Relaxed surfaces of TaSc2B6 (P6/mmm)

Miller indices refer to the conventional cell with roughly a = 5.4 Å, c = 3.4 Å. A slab's termination, or an adsorbate's site, needn't be the most stable one. Unless it was free, the lattice is the bulk crystal's, which may come from another functional.

A (11-21) slab (30 B, 10 Sc and 5 Ta atoms), relaxed in r2SCAN:
45
Lattice="6.38 0 0 -0.4368 6.365 0 0 0 24.0808" pbc="T T F"
B 5.911 1.716 7.617
B 3.514 3.763 7.579
B 1.308 6.015 7.617
Sc 5.96 4.075 7.682
Sc 3.658 6.225 7.682
Ta 1.833 1.963 7.947
B 0.207 0.222 8.147
B 4.294 2.328 8.106
B 2.028 4.443 8.106
B 3.525 1.482 9.552
B 1.237 3.618 9.552
B 5.327 5.705 9.554
Ta 3.67 3.93 9.949
Sc 5.931 1.81 9.97
Sc 1.399 6.041 9.97
B 2.001 2.143 10.259
B 6.084 4.262 10.257
B 3.836 6.361 10.257
B 1.232 1.32 11.718
B 5.342 3.465 11.682
B 3.091 5.566 11.682
Sc 3.678 1.647 12.04
Sc 1.392 3.782 12.04
Ta 5.506 5.897 12.04
B 6.108 1.965 12.399
B 3.837 4.11 12.363
B 1.542 6.228 12.399
B 5.366 1.167 13.824
B 3.068 3.286 13.822
B 0.797 5.433 13.824
Ta 1.4 1.499 14.132
Sc 5.518 3.62 14.111
Sc 3.234 5.753 14.111
B 3.832 1.811 14.529
B 1.545 3.947 14.529
B 5.686 6.09 14.527
B 4.862 5.207 15.933
B 3.041 0.986 15.975
B 0.776 3.102 15.975
Ta 3.237 3.467 16.133
Sc 5.49 1.354 16.398
Sc 0.975 5.57 16.398
B 1.556 1.666 16.501
B 5.539 3.713 16.464
B 3.325 5.78 16.464

A (10-10) slab (18 B, 6 Sc and 3 Ta atoms), relaxed in r2SCAN:
27
Lattice="3.422 0 0 0 5.3846 0 0 0 27.3352" pbc="T T F"
Sc 0 0 7.305
B 1.711 1.875 7.568
B 1.711 3.51 7.568
B 1.711 0.89 8.978
Ta 0 2.692 9.011
B 1.711 4.494 8.978
B 1.711 1.8 10.544
B 1.711 3.584 10.544
Sc 0 0 10.554
B 1.711 0.888 12.124
Sc 0 2.692 12.132
B 1.711 4.497 12.124
Ta 0 0 13.668
B 1.711 1.783 13.668
B 1.711 3.601 13.668
B 1.711 0.888 15.211
Sc 0 2.692 15.203
B 1.711 4.497 15.211
Sc 0 0 16.781
B 1.711 1.8 16.791
B 1.711 3.584 16.791
Ta 0 2.692 18.324
B 1.711 0.89 18.357
B 1.711 4.494 18.357
B 1.711 1.875 19.768
B 1.711 3.51 19.768
Sc 0 0 20.03

A (30-32) slab (54 B, 18 Sc and 9 Ta atoms), relaxed in r2SCAN:
81
Lattice="5.3846 0 0 0 13.8699 0 0 0 24.1233" pbc="T T F"
Sc 0 7.195 7.389
Sc 0 11.82 7.395
B 0.815 0.343 7.605
B 4.569 0.343 7.605
B 0.816 4.817 7.594
B 4.569 4.817 7.594
B 0.845 9.576 7.62
B 4.539 9.576 7.62
Ta 0 2.575 7.673
Sc 2.692 1.482 8.527
Sc 2.692 6.083 8.521
B 1.799 8.451 8.541
B 3.586 8.451 8.541
B 1.81 13.045 8.544
B 3.574 13.045 8.544
B 1.789 3.79 8.568
B 3.595 3.79 8.568
Ta 2.692 10.72 8.642
B 0.886 7.364 9.739
B 4.499 7.364 9.739
B 0.908 12.018 9.732
B 4.477 12.018 9.732
Sc 0 0.427 9.839
B 0.895 2.764 9.784
B 4.489 2.764 9.784
Ta 0 5.071 9.829
Sc 0 9.678 9.839
B 1.813 1.688 10.92
B 3.572 1.688 10.92
Sc 2.692 4.02 10.905
B 1.785 6.328 10.883
B 3.599 6.328 10.883
Sc 2.692 8.635 10.891
B 1.805 10.963 10.874
B 3.579 10.963 10.874
Ta 2.692 13.25 10.879
B 0.897 5.3 12.048
B 4.488 5.3 12.048
Sc 0 12.224 12.045
B 0.919 0.664 12.062
B 4.466 0.664 12.062
Sc 0 2.974 12.078
Ta 0 7.599 12.062
B 0.897 9.897 12.075
B 4.488 9.897 12.075
Ta 2.692 1.948 13.245
B 1.805 4.235 13.249
B 3.579 4.235 13.249
Sc 2.692 6.562 13.232
B 1.785 8.869 13.241
B 3.599 8.869 13.241
Sc 2.692 11.178 13.218
B 1.813 13.509 13.203
B 3.572 13.509 13.203
Sc 0 0.901 14.285
Sc 0 5.519 14.284
Ta 0 10.127 14.295
B 0.895 12.433 14.34
B 4.489 12.433 14.34
B 0.908 3.179 14.391
B 4.477 3.179 14.391
B 0.886 7.833 14.385
B 4.499 7.833 14.385
Ta 2.692 4.478 15.481
B 1.81 2.152 15.58
B 3.574 2.152 15.58
B 1.799 6.746 15.583
B 3.586 6.746 15.583
Sc 2.692 9.115 15.602
B 1.789 11.408 15.555
B 3.595 11.408 15.555
Sc 2.692 13.715 15.596
B 0.815 0.984 16.518
B 4.569 0.984 16.518
B 0.845 5.622 16.503
B 4.539 5.622 16.503
B 0.816 10.38 16.529
B 4.569 10.38 16.529
Ta 0 12.623 16.451
Sc 0 3.377 16.728
Sc 0 8.003 16.734

A (21-31) slab (42 B, 14 Sc and 7 Ta atoms), relaxed in r2SCAN:
63
Lattice="6.38 0 0 1.3987 8.5953 0 0 0 25.8423" pbc="T T F"
B 5.631 0.235 7.692
Sc 1.841 0.788 7.689
B 4.289 0.986 8.02
B 3.193 7.008 8.091
Ta 5.461 7.251 8.367
B 1.608 7.668 8.385
B 5.411 4.963 8.611
Sc 1.383 5.186 8.621
B 3.862 5.668 8.993
B 1.243 2.769 9.075
Sc 3.702 3.155 9.154
B 3.491 0.714 9.535
B 6.137 3.6 9.491
Ta 5.96 1.144 9.815
B 7.181 7.237 10.034
B 1.982 1.539 10.054
Sc 3.214 7.66 10.373
B 3.046 5.169 10.553
B 5.664 8.041 10.568
Sc 5.498 5.582 10.888
B 5.35 3.133 11.059
B 1.563 5.977 11.079
Ta 1.397 3.534 11.349
B 1.239 1.097 11.624
B 3.811 3.936 11.589
Sc 3.676 1.483 11.869
B 6.113 1.891 12.114
B 4.903 7.613 12.171
Sc 7.353 8.018 12.404
B 7.195 5.554 12.649
B 3.405 8.418 12.69
Ta 3.234 5.962 12.921
B 3.064 3.505 13.152
B 5.654 6.369 13.194
Sc 5.496 3.905 13.438
B 5.337 1.437 13.728
B 1.566 4.31 13.672
Sc 1.394 1.845 13.973
B 3.831 2.231 14.218
B 2.657 7.987 14.254
Ta 5.071 8.389 14.493
B 6.099 0.195 14.783
B 4.905 5.946 14.763
Sc 7.351 6.341 14.954
B 0.805 3.882 15.274
B 3.422 6.754 15.29
Sc 3.254 4.263 15.469
B 3.088 1.789 15.788
B 5.667 4.686 15.808
Ta 5.49 2.184 16.028
B 1.578 2.614 16.307
B 6.711 8.323 16.351
Sc 1.368 0.173 16.688
B 3.827 0.559 16.768
B 2.607 6.255 16.849
Sc 5.085 6.737 17.221
B 7.438 6.96 17.231
B 4.861 4.255 17.457
Ta 1.008 4.672 17.475
B 0.781 2.342 17.822
B 3.275 4.915 17.752
Sc 3.229 2.54 18.153
B 5.819 3.093 18.15

A (20-21) slab (36 B, 12 Sc and 6 Ta atoms), relaxed in r2SCAN with the first 21 atoms held:
54
Lattice="5.3846 0 0 2.6923 8.2817 0 0 0 26.1293" pbc="T T F"
B 4.495 6.202 10.972
B 6.275 6.202 10.972
Sc 5.385 3.906 11.304
B 0.912 1.616 11.625
B 4.472 1.616 11.625
Sc 2.692 7.609 11.946
B 1.802 5.312 12.278
B 3.582 5.312 12.278
Ta 2.692 3.03 12.588
B 1.802 0.748 12.899
B 3.582 0.748 12.899
Sc 5.385 6.734 13.231
B 4.472 4.444 13.552
B 6.297 4.444 13.552
Sc 5.385 2.155 13.873
B 3.582 8.14 14.205
B 7.187 8.14 14.205
Ta 2.692 5.858 14.515
B 1.802 3.576 14.826
B 3.582 3.576 14.826
Sc 2.692 1.28 15.157
Sc 2.692 6.606 7.465
B 1.844 4.414 7.923
B 3.54 4.414 7.923
Sc 2.692 2.017 8.02
B 4.532 7.941 8.468
B 6.237 7.941 8.468
Ta 5.385 5.684 8.798
B 4.49 3.417 8.994
B 6.279 3.417 8.994
Sc 5.385 1.069 9.308
B 3.601 7.107 9.71
B 7.168 7.107 9.71
Sc 2.692 4.795 10.108
B 1.802 2.478 10.317
B 3.582 2.478 10.317
Ta 2.692 0.207 10.665
B 4.474 7.287 15.512
B 6.295 7.287 15.512
Sc 5.385 5.003 15.704
B 0.895 2.686 16.107
B 4.489 2.686 16.107
Ta 5.385 0.384 16.434
B 3.579 6.392 16.786
B 7.19 6.392 16.786
Sc 2.692 4.15 17.165
B 1.814 1.838 17.444
B 3.57 1.838 17.444
B 4.563 5.403 17.896
B 6.207 5.403 17.896
Sc 5.385 7.763 17.856
Ta 5.385 3.26 18.163
B 0.772 1.127 18.522
B 4.612 1.127 18.522
